Relaxed surfaces of MgNi3Ga2 (P-3m1)

Miller indices refer to the conventional cell with roughly a = 4.1 Å, c = 5.0 Å. A slab's termination, or an adsorbate's site, needn't be the most stable one. Unless it was free, the lattice is the bulk crystal's, which may come from another functional.

A (10-12) slab (8 Ga, 4 Mg and 12 Ni atoms), relaxed in RPBE:
24
Lattice="4.2014 0 0 0 8.9671 0 0 0 21.1051" pbc="T T F"
Mg 0 3.125 7.124
Ga 0 6.085 7.239
Ga 0 0.117 7.355
Ni 2.101 1.43 7.469
Ni 2.101 7.523 7.508
Ni 2.101 4.848 7.64
Ga 2.101 3.07 9.336
Ni 0 7.51 9.39
Mg 2.101 0.116 9.534
Ni 0 4.542 9.517
Ni 0 1.771 9.632
Ga 2.101 6.164 9.646
Ga 0 0.069 11.459
Ni 2.101 4.462 11.473
Ni 2.101 1.691 11.588
Mg 0 6.117 11.571
Ni 2.101 7.69 11.715
Ga 0 3.162 11.77
Ni 0 1.385 13.465
Ni 0 4.803 13.636
Ni 0 7.677 13.598
Ga 2.101 6.116 13.75
Ga 2.101 0.147 13.866
Mg 2.101 3.107 13.981

A (10-12) slab with H added as an adsorbate (16 Ga, 1 H, 8 Mg and 24 Ni atoms), relaxed in RPBE with the first 24 atoms held:
49
Lattice="8.4027 0 0 0 8.9671 0 0 0 21.1051" pbc="T T F"
Mg 0 3.125 5.874
Mg 4.201 3.125 5.874
Ga 0 6.085 5.989
Ga 4.201 6.085 5.989
Ga 0 0.117 6.105
Ga 4.201 0.117 6.105
Ni 2.101 1.43 6.219
Ni 6.302 1.43 6.219
Ni 2.101 7.523 6.258
Ni 6.302 7.523 6.258
Ni 2.101 4.848 6.39
Ni 6.302 4.848 6.39
Ga 2.101 3.07 8.086
Ga 6.302 3.07 8.086
Ni 0 7.51 8.14
Ni 4.201 7.51 8.14
Mg 2.101 0.116 8.284
Mg 6.302 0.116 8.284
Ni 0 4.542 8.267
Ni 4.201 4.542 8.267
Ni 0 1.771 8.382
Ni 4.201 1.771 8.382
Ga 2.101 6.164 8.396
Ga 6.302 6.164 8.396
Ga 4.202 0.05 10.195
Ni 2.102 4.462 10.244
Ni 6.302 4.462 10.244
Ga 0 0.12 10.263
Ni 2.112 1.702 10.347
Ni 6.292 1.702 10.347
Mg 4.202 6.124 10.304
Ga 0.001 3.153 10.413
Mg 0.001 6.099 10.367
Ga 4.202 3.169 10.52
Ni 2.084 7.688 10.461
Ni 6.32 7.688 10.461
Ni 4.202 1.353 12.195
Ni 0.001 1.569 12.305
Ni 0.001 7.733 12.345
Ni 4.202 7.66 12.33
Ni 0.001 4.574 12.419
Ni 4.203 4.852 12.378
Ga 2.067 6.093 12.466
Ga 6.338 6.093 12.466
Ga 2.088 0.159 12.588
Ga 6.317 0.159 12.588
Mg 2.211 3.105 12.761
Mg 6.194 3.105 12.761
H 0.001 3.052 13.205

A (10-12) slab with CH3 added as an adsorbate (1 C, 16 Ga, 3 H, 8 Mg and 24 Ni atoms), relaxed in RPBE with the first 24 atoms held:
52
Lattice="8.4027 0 0 0 8.9671 0 0 0 21.1051" pbc="T T F"
Mg 0 3.125 5.874
Mg 4.201 3.125 5.874
Ga 0 6.085 5.989
Ga 4.201 6.085 5.989
Ga 0 0.117 6.105
Ga 4.201 0.117 6.105
Ni 2.101 1.43 6.219
Ni 6.302 1.43 6.219
Ni 2.101 7.523 6.258
Ni 6.302 7.523 6.258
Ni 2.101 4.848 6.39
Ni 6.302 4.848 6.39
Ga 2.101 3.07 8.086
Ga 6.302 3.07 8.086
Ni 0 7.51 8.14
Ni 4.201 7.51 8.14
Mg 2.101 0.116 8.284
Mg 6.302 0.116 8.284
Ni 0 4.542 8.267
Ni 4.201 4.542 8.267
Ni 0 1.771 8.382
Ni 4.201 1.771 8.382
Ga 2.101 6.164 8.396
Ga 6.302 6.164 8.396
Ga 8.396 0.044 10.173
Ga 4.199 0.071 10.207
Ni 2.108 4.454 10.23
Ni 6.3 1.695 10.345
Ni 6.305 4.462 10.252
Mg 4.199 6.124 10.303
Ni 2.084 1.696 10.361
Mg 0.002 6.079 10.367
Ni 2.091 7.699 10.448
Ga 4.195 3.149 10.509
Ga 8.402 3.169 10.521
Ni 6.302 7.685 10.453
Ni 8.371 1.342 12.149
Ni 4.169 1.39 12.222
Ni 4.19 7.684 12.327
Ni 8.383 7.694 12.328
Ni 4.185 4.8 12.353
Ga 2.106 6.133 12.422
Ga 6.28 6.115 12.461
Ga 2.081 0.146 12.599
Ga 6.271 0.144 12.599
Ni 8.381 4.717 12.599
Mg 6.261 3.095 12.714
Mg 2.056 3.126 12.757
C 0.349 4.003 14.48
H 1.296 3.525 14.821
H 7.974 3.337 14.889
H 0.311 4.95 15.037
